Relaxed structures from a DFT study of Mo on C's site in C (Fd-3m)

They can include metastable forms and reference structures, such as a clean host or a free molecule. Learned potentials proposed many of the starting structures, and made any amorphous part.

A periodic cell (C215Mo, charge +1, net moment 1 μB), relaxed in HSE06:
216
Lattice="0 0 10.6793 0 -10.6793 0 10.6793 0 0" pbc="T T T"
C 4.213 -6.841 0.278
C 2.017 -4.729 0.277
C 0.44 -10.239 0.444
C 4.008 -10.239 0.441
C 7.573 -10.244 0.443
C 2.222 -8.467 0.45
C 5.83 -8.494 0.44
C 9.338 -8.462 0.442
C 0.416 -6.678 0.441
C 7.574 -6.679 0.44
C 5.815 -4.892 0.441
C 9.336 -4.891 0.44
C 0.4 -3.075 0.44
C 4.008 -3.103 0.449
C 7.571 -3.107 0.442
C 2.223 -1.331 0.441
C 5.79 -1.331 0.444
C 9.336 -1.325 0.443
C 3.115 -9.352 1.334
C 6.696 -9.365 1.332
C 10.213 -9.365 1.335
C 1.27 -7.616 1.347
C 4.961 -7.616 1.321
C 8.455 -7.57 1.334
Mo 3.115 -5.785 1.334
C 6.693 -5.785 1.334
C 10.217 -5.785 1.334
C 1.27 -3.954 1.32
C 4.961 -3.954 1.347
C 8.455 -4 1.334
C 3.115 -2.218 1.334
C 6.696 -2.204 1.335
C 10.213 -2.204 1.332
C 1.333 -0.445 1.334
C 4.898 -0.445 1.334
C 8.455 -0.445 1.334
C 2.223 -10.239 2.226
C 5.79 -10.239 2.224
C 9.336 -10.244 2.225
C 0.4 -8.494 2.228
C 4.008 -8.467 2.218
C 7.571 -8.462 2.225
C 5.815 -6.678 2.227
C 9.336 -6.679 2.228
C 0.416 -4.892 2.227
C 7.574 -4.891 2.228
C 2.222 -3.103 2.218
C 5.83 -3.075 2.227
C 9.338 -3.107 2.225
C 0.44 -1.331 2.224
C 4.008 -1.331 2.226
C 7.573 -1.325 2.225
C 2.017 -6.841 2.39
C 4.213 -4.729 2.39
C 1.326 -9.359 3.119
C 8.453 -9.35 3.117
C 4.898 -9.348 3.115
C 3.105 -7.597 3.146
C 6.686 -7.57 3.118
C 10.213 -7.574 3.123
C 8.455 -5.785 3.119
C 3.126 -3.973 3.146
C 6.696 -3.995 3.123
C 10.223 -4 3.118
C 1.332 -2.222 3.115
C 4.905 -2.211 3.119
C 8.456 -2.219 3.117
C 3.115 -0.445 3.116
C 6.678 -0.443 3.117
C 10.232 -0.447 3.117
C 1.27 -5.798 3.165
C 4.961 -5.772 3.165
C 0.441 -10.241 4.009
C 4.006 -10.237 4.007
C 7.564 -10.235 4.006
C 2.219 -8.482 4.031
C 5.787 -8.455 4.004
C 9.336 -8.462 4.01
C 0.4 -6.679 4.043
C 4.008 -6.669 4.016
C 7.571 -6.676 4.011
C 2.222 -4.901 4.016
C 5.83 -4.891 4.043
C 9.338 -4.893 4.011
C 0.444 -3.114 4.004
C 4.011 -3.087 4.031
C 7.573 -3.108 4.01
C 2.225 -1.333 4.007
C 5.79 -1.329 4.009
C 9.345 -1.334 4.006
C 3.114 -9.357 4.906
C 6.675 -9.346 4.895
C 10.232 -9.348 4.897
C 1.326 -7.57 4.908
C 4.898 -7.566 4.897
C 8.453 -7.569 4.899
C 3.115 -5.785 4.901
C 6.696 -5.783 4.914
C 10.213 -5.786 4.914
C 1.332 -4.003 4.897
C 4.905 -3.999 4.908
C 8.456 -4.001 4.899
C 3.116 -2.212 4.906
C 6.678 -2.222 4.897
C 10.234 -2.224 4.895
C 1.333 -0.447 4.897
C 4.897 -0.443 4.897
C 8.455 -0.445 4.895
C 2.224 -10.24 5.789
C 5.786 -10.235 5.784
C 9.344 -10.236 5.785
C 0.441 -8.46 5.79
C 4.006 -8.458 5.786
C 7.564 -8.457 5.784
C 2.223 -6.677 5.788
C 5.79 -6.675 5.787
C 9.336 -6.676 5.793
C 0.44 -4.895 5.787
C 4.008 -4.892 5.788
C 7.573 -4.894 5.793
C 2.225 -3.112 5.786
C 5.79 -3.11 5.79
C 9.345 -3.113 5.784
C 0.444 -1.335 5.784
C 4.006 -1.329 5.789
C 7.566 -1.334 5.785
C 1.333 -9.348 6.675
C 4.897 -9.348 6.671
C 8.455 -9.346 6.673
C 3.115 -7.567 6.673
C 6.678 -7.568 6.672
C 10.232 -7.568 6.675
C 1.333 -5.785 6.673
C 4.898 -5.785 6.673
C 8.455 -5.785 6.673
C 3.115 -4.002 6.673
C 6.678 -4.002 6.675
C 10.232 -4.002 6.671
C 1.333 -2.222 6.671
C 4.897 -2.222 6.675
C 8.455 -2.223 6.673
C 3.115 -0.445 6.673
C 6.676 -0.445 6.673
C 10.234 -0.445 6.673
C 0.444 -10.235 7.563
C 4.006 -10.24 7.558
C 7.566 -10.236 7.562
C 2.225 -8.458 7.561
C 5.79 -8.46 7.557
C 9.345 -8.457 7.563
C 0.44 -6.675 7.559
C 4.008 -6.677 7.559
C 7.573 -6.676 7.554
C 2.223 -4.892 7.559
C 5.79 -4.895 7.559
C 9.336 -4.894 7.554
C 0.441 -3.11 7.557
C 4.006 -3.112 7.561
C 7.564 -3.113 7.563
C 2.224 -1.329 7.558
C 5.786 -1.335 7.563
C 9.344 -1.334 7.562
C 3.116 -9.357 8.441
C 6.678 -9.348 8.45
C 1.332 -7.566 8.45
C 4.905 -7.57 8.439
C 8.456 -7.569 8.448
C 3.115 -5.785 8.446
C 6.696 -5.786 8.433
C 10.213 -5.783 8.433
C 1.326 -3.999 8.439
C 4.898 -4.003 8.45
C 8.453 -4.001 8.447
C 3.114 -2.212 8.44
C 10.232 -2.222 8.45
C 10.234 -9.346 8.452
C 6.675 -2.224 8.452
C 1.333 -0.443 8.45
C 4.897 -0.447 8.45
C 8.455 -0.445 8.451
C 2.225 -10.237 9.34
C 5.79 -10.241 9.338
C 9.345 -10.235 9.341
C 0.444 -8.455 9.343
C 4.011 -8.482 9.316
C 7.573 -8.462 9.336
C 2.222 -6.669 9.331
C 5.83 -6.679 9.304
C 9.338 -6.676 9.336
C 0.4 -4.891 9.303
C 4.008 -4.901 9.331
C 7.571 -4.893 9.336
C 2.219 -3.087 9.316
C 5.787 -3.114 9.343
C 9.336 -3.108 9.336
C 0.441 -1.329 9.338
C 4.006 -1.333 9.34
C 7.564 -1.334 9.341
C 4.905 -9.359 10.228
C 8.456 -9.35 10.229
C 1.332 -9.348 10.232
C 3.126 -7.597 10.201
C 6.696 -7.574 10.223
C 10.223 -7.569 10.228
C 1.27 -5.772 10.182
C 4.961 -5.798 10.182
C 8.455 -5.785 10.228
C 3.105 -3.972 10.201
C 6.687 -4 10.228
C 10.213 -3.995 10.223
C 1.326 -2.211 10.228
C 4.898 -2.222 10.232
C 8.453 -2.219 10.229
C 3.115 -0.445 10.231
C 6.678 -0.447 10.23
C 10.232 -0.443 10.23

A periodic cell (C215Mo, charge -1, net moment 1 μB), relaxed in HSE06:
216
Lattice="0 0 10.6793 0 -10.6793 0 10.6793 0 0" pbc="T T T"
C 4.185 -6.855 0.257
C 2.045 -4.715 0.257
C 0.442 -10.237 0.443
C 4.007 -10.238 0.442
C 7.573 -10.243 0.444
C 2.231 -8.46 0.445
C 5.82 -8.49 0.445
C 9.342 -8.458 0.443
C 0.44 -6.669 0.445
C 7.568 -6.677 0.442
C 5.791 -4.901 0.445
C 9.342 -4.893 0.442
C 0.41 -3.08 0.445
C 3.999 -3.109 0.445
C 7.568 -3.111 0.443
C 2.223 -1.332 0.442
C 5.789 -1.332 0.443
C 9.337 -1.327 0.444
C 6.693 -9.363 1.331
C 10.217 -9.363 1.337
C 3.115 -9.347 1.334
C 4.936 -7.606 1.311
C 8.455 -7.567 1.334
Mo 3.115 -5.785 1.334
C 6.677 -5.785 1.334
C 10.233 -5.785 1.334
C 1.294 -3.964 1.311
C 8.455 -4.003 1.334
C 3.115 -2.223 1.334
C 6.693 -2.207 1.337
C 10.217 -2.207 1.331
C 1.333 -0.445 1.334
C 4.897 -0.445 1.334
C 8.455 -0.445 1.334
C 1.294 -7.606 1.356
C 4.936 -3.964 1.356
C 2.223 -10.238 2.226
C 5.789 -10.237 2.224
C 9.337 -10.243 2.224
C 0.41 -8.49 2.223
C 3.999 -8.46 2.223
C 7.568 -8.458 2.224
C 5.791 -6.669 2.223
C 9.342 -6.677 2.226
C 0.44 -4.901 2.223
C 7.568 -4.893 2.226
C 2.231 -3.109 2.223
C 5.82 -3.08 2.223
C 9.342 -3.111 2.224
C 0.442 -1.332 2.224
C 4.007 -1.332 2.226
C 7.573 -1.327 2.224
C 2.045 -6.855 2.41
C 4.185 -4.715 2.41
C 1.328 -9.36 3.123
C 4.894 -9.346 3.114
C 8.453 -9.348 3.116
C 6.677 -7.563 3.114
C 10.219 -7.572 3.123
C 8.455 -5.785 3.116
C 6.69 -3.997 3.123
C 10.233 -4.006 3.114
C 1.337 -2.223 3.114
C 4.903 -2.21 3.123
C 8.457 -2.222 3.116
C 3.115 -0.445 3.116
C 6.678 -0.443 3.116
C 10.232 -0.447 3.116
C 3.088 -7.614 3.17
C 1.286 -5.812 3.17
C 4.945 -5.758 3.17
C 3.142 -3.955 3.17
C 0.441 -10.241 4.008
C 4.005 -10.238 4.009
C 7.564 -10.234 4.005
C 2.225 -8.495 4.047
C 5.784 -8.453 4.003
C 9.338 -8.459 4.008
C 0.405 -6.675 4.047
C 4.003 -6.673 4.018
C 7.568 -6.675 4.009
C 2.227 -4.897 4.018
C 5.825 -4.894 4.047
C 9.341 -4.895 4.009
C 0.447 -3.116 4.003
C 4.006 -3.075 4.047
C 7.572 -3.11 4.008
C 2.225 -1.332 4.009
C 5.79 -1.328 4.008
C 9.345 -1.336 4.005
C 3.112 -9.366 4.915
C 6.675 -9.344 4.893
C 10.232 -9.347 4.896
C 1.326 -7.574 4.913
C 4.895 -7.565 4.898
C 8.453 -7.567 4.897
C 3.115 -5.785 4.902
C 6.697 -5.781 4.915
C 10.213 -5.788 4.915
C 1.335 -4.005 4.898
C 4.905 -3.995 4.913
C 8.457 -4.002 4.897
C 3.119 -2.203 4.915
C 6.678 -2.222 4.896
C 10.235 -2.225 4.893
C 1.333 -0.447 4.897
C 4.898 -0.443 4.897
C 8.455 -0.445 4.894
C 2.225 -10.244 5.793
C 5.787 -10.234 5.782
C 9.344 -10.236 5.784
C 0.44 -8.46 5.792
C 4.006 -8.461 5.788
C 7.565 -8.456 5.782
C 2.222 -6.678 5.789
C 5.791 -6.676 5.788
C 9.335 -6.675 5.793
C 0.439 -4.894 5.788
C 4.008 -4.892 5.789
C 7.575 -4.895 5.793
C 2.224 -3.109 5.788
C 5.79 -3.11 5.792
C 9.345 -3.113 5.782
C 0.444 -1.335 5.782
C 4.005 -1.325 5.793
C 7.566 -1.334 5.784
C 1.332 -9.349 6.676
C 4.898 -9.349 6.671
C 8.455 -9.346 6.673
C 3.115 -7.568 6.673
C 6.679 -7.568 6.671
C 10.23 -7.568 6.676
C 1.332 -5.785 6.673
C 4.898 -5.785 6.673
C 8.455 -5.785 6.673
C 3.115 -4.002 6.673
C 6.679 -4.002 6.676
C 10.23 -4.002 6.671
C 1.332 -2.221 6.671
C 4.898 -2.221 6.676
C 8.455 -2.224 6.673
C 3.115 -0.445 6.673
C 6.676 -0.445 6.673
C 10.234 -0.445 6.673
C 0.444 -10.234 7.564
C 4.005 -10.244 7.554
C 7.566 -10.236 7.562
C 2.224 -8.461 7.559
C 5.79 -8.46 7.555
C 9.345 -8.456 7.564
C 0.439 -6.676 7.559
C 4.008 -6.678 7.558
C 7.575 -6.675 7.554
C 2.222 -4.892 7.558
C 5.791 -4.894 7.559
C 9.335 -4.895 7.554
C 0.44 -3.11 7.555
C 4.006 -3.109 7.559
C 7.565 -3.113 7.564
C 2.225 -1.325 7.554
C 5.787 -1.335 7.564
C 9.344 -1.334 7.562
C 3.119 -9.366 8.431
C 1.335 -7.565 8.449
C 4.905 -7.574 8.434
C 3.115 -5.785 8.445
C 6.697 -5.788 8.431
C 10.213 -5.781 8.431
C 1.326 -3.995 8.434
C 4.895 -4.005 8.449
C 3.112 -2.203 8.431
C 6.678 -9.347 8.451
C 10.235 -9.344 8.454
C 8.457 -7.567 8.45
C 8.453 -4.002 8.45
C 6.675 -2.225 8.454
C 10.232 -2.222 8.451
C 1.333 -0.443 8.45
C 4.898 -0.447 8.45
C 8.455 -0.445 8.452
C 2.225 -10.238 9.338
C 5.79 -10.241 9.339
C 9.345 -10.234 9.342
C 0.447 -8.453 9.344
C 4.006 -8.495 9.299
C 7.572 -8.459 9.339
C 2.227 -6.673 9.329
C 5.825 -6.675 9.3
C 9.341 -6.675 9.338
C 0.405 -4.894 9.3
C 4.003 -4.897 9.329
C 7.568 -4.895 9.338
C 2.225 -3.075 9.299
C 5.784 -3.116 9.344
C 9.338 -3.11 9.339
C 0.441 -1.328 9.339
C 4.005 -1.332 9.338
C 7.564 -1.336 9.342
C 4.903 -9.36 10.224
C 1.337 -9.346 10.233
C 8.457 -9.348 10.231
C 3.142 -7.614 10.177
C 6.69 -7.572 10.224
C 10.233 -7.563 10.233
C 1.286 -5.758 10.177
C 4.945 -5.812 10.177
C 8.455 -5.785 10.231
C 3.088 -3.955 10.177
C 6.677 -4.006 10.233
C 10.219 -3.997 10.224
C 1.328 -2.21 10.224
C 4.894 -2.223 10.233
C 8.453 -2.222 10.231
C 3.115 -0.445 10.231
C 6.678 -0.447 10.231
C 10.232 -0.443 10.231
